Relaxed crystal structures

La4N2Se3 (C2/c), relaxed in r2SCAN:
{"group": "C2/c", "cell": {"a": 13.398, "b": 10.375, "c": 6.624, "beta": 90.15}, "sites": [["La", "8f", 0.1262, 0.1818, 0.0295], ["La", "8f", 0.1647, 0.4225, 0.5758], ["N", "8f", 0.2057, 0.3744, 0.9164], ["Se", "4e", 0, 0.4028, 0.25], ["Se", "8f", 0.1171, 0.1313, 0.5354]]}

La2SnSe4 (I-42d), relaxed in r2SCAN:
{"group": "I-42d", "cell": {"a": 9.115, "c": 9.122}, "sites": [["Sn", "4a", 0, 0, 0], ["La", "8d", 0.3647, 0.25, 0.125], ["Se", "16e", 0.0727, 0.3223, 0.9441]]}

LaCuSeS (P21/c), relaxed in r2SCAN:
{"group": "P2_1/c", "cell": {"a": 6.518, "b": 7.498, "c": 7.167, "beta": 96.47}, "sites": [["La", "4e", 0.3277, 0.0436, 0.2102], ["Cu", "4e", 0.0698, 0.6625, 0.045], ["Se", "4e", 0.104, 0.3899, 0.2762], ["S", "4e", 0.5934, 0.2733, 0.9999]]}

AgLa2CuSe4 (P21), relaxed in r2SCAN:
{"group": "P2_1", "cell": {"a": 6.927, "b": 7.685, "c": 7.509, "beta": 97.94}, "sites": [["La", "2a", 0.308, 0.05, 0.9564], ["La", "2a", 0.6877, 0.9585, 0.5485], ["Cu", "2a", 0.0722, 0.7039, 0.7474], ["Ag", "2a", 0.9368, 0.3579, 0.7191], ["Se", "2a", 0.0926, 0.3787, 0.0614], ["Se", "2a", 0.5691, 0.273, 0.7548], ["Se", "2a", 0.8998, 0.6149, 0.4638], ["Se", "2a", 0.4161, 0.7318, 0.7475]]}

LaCuSeS (P1), relaxed in r2SCAN:
{"group": "P1", "cell": {"a": 6.636, "b": 7.481, "c": 7.118, "alpha": 89.89, "beta": 96.99, "gamma": 89.57}, "sites": [["La", "1a", 0.319, 0.048, 0.205], ["La", "1a", 0.6891, 0.5502, 0.2942], ["La", "1a", 0.6762, 0.9502, 0.7835], ["La", "1a", 0.3188, 0.4555, 0.6926], ["Cu", "1a", 0.0889, 0.6516, 0.0558], ["Cu", "1a", 0.9276, 0.1687, 0.4468], ["Cu", "1a", 0.9508, 0.3371, 0.9631], ["Cu", "1a", 0.0755, 0.8389, 0.5444], ["S", "1a", 0.0912, 0.3813, 0.2752], ["Se", "1a", 0.9061, 0.8874, 0.2186], ["Se", "1a", 0.9056, 0.6107, 0.7229], ["Se", "1a", 0.1017, 0.1102, 0.7708], ["Se", "1a", 0.5953, 0.2755, 0.9954], ["S", "1a", 0.4077, 0.7729, 0.4942], ["S", "1a", 0.4121, 0.7258, -0.0018], ["S", "1a", 0.593, 0.2271, 0.4928]]}

AgLaSe2 (P21/c), relaxed in r2SCAN:
{"group": "P2_1/c", "cell": {"a": 7.123, "b": 7.741, "c": 7.484, "beta": 99.3}, "sites": [["La", "4e", 0.3043, 0.0482, 0.2001], ["Ag", "4e", 0.0926, 0.6571, 0.0515], ["Se", "4e", 0.0967, 0.3888, 0.2949], ["Se", "4e", 0.5637, 0.2675, 0.0049]]}
